Relaxed crystal structures

Pt3CuIn2 (P6/mmm), relaxed in r2SCAN:
{"group": "P6/mmm", "cell": {"a": 5.456, "c": 4.524}, "sites": [["Cu", "1a", 0, 0, 0], ["Pt", "3f", 0.5, 0, 0], ["In", "2d", "1/3", "2/3", 0.5]]}

Pt4CuIn4 (P-6m2), relaxed in r2SCAN:
{"group": "P-6m2", "cell": {"a": 4.232, "c": 11.024}, "sites": [["Pt", "2g", 0, 0, 0.1274], ["Pt", "2g", 0, 0, 0.3764], ["Cu", "1e", "2/3", "1/3", 0], ["In", "1c", "1/3", "2/3", 0], ["In", "2i", "2/3", "1/3", 0.2575], ["In", "1d", "1/3", "2/3", 0.5]]}

Ir4CuIn4 (Imm2), relaxed in r2SCAN:
{"group": "Imm2", "cell": {"a": 4.228, "b": 10.81, "c": 7.272}, "sites": [["Ir", "4d", 0, 0.1359, -0.014], ["Ir", "4d", 0, 0.3768, 0.0046], ["Cu", "2a", 0, 0, 0.6585], ["In", "2a", 0, 0, 0.3019], ["In", "2b", 0, 0.5, 0.3696], ["In", "4d", 0, 0.2601, 0.662]]}

Pt5CuIn4 (Pmm2), relaxed in BEEF-vdW:
{"group": "Pmm2", "cell": {"a": 4.325, "b": 5.677, "c": 7.747}, "sites": [["Pt", "2g", 0, 0.2471, 0], ["Pt", "2h", 0.5, 0.2462, 0.5223], ["Pt", "1b", 0, 0.5, 0.3475], ["Cu", "1a", 0, 0, 0.6611], ["In", "1a", 0, 0, 0.3177], ["In", "1c", 0.5, 0, 0.8598], ["In", "1d", 0.5, 0.5, 0.1378], ["In", "1b", 0, 0.5, 0.6967]]}
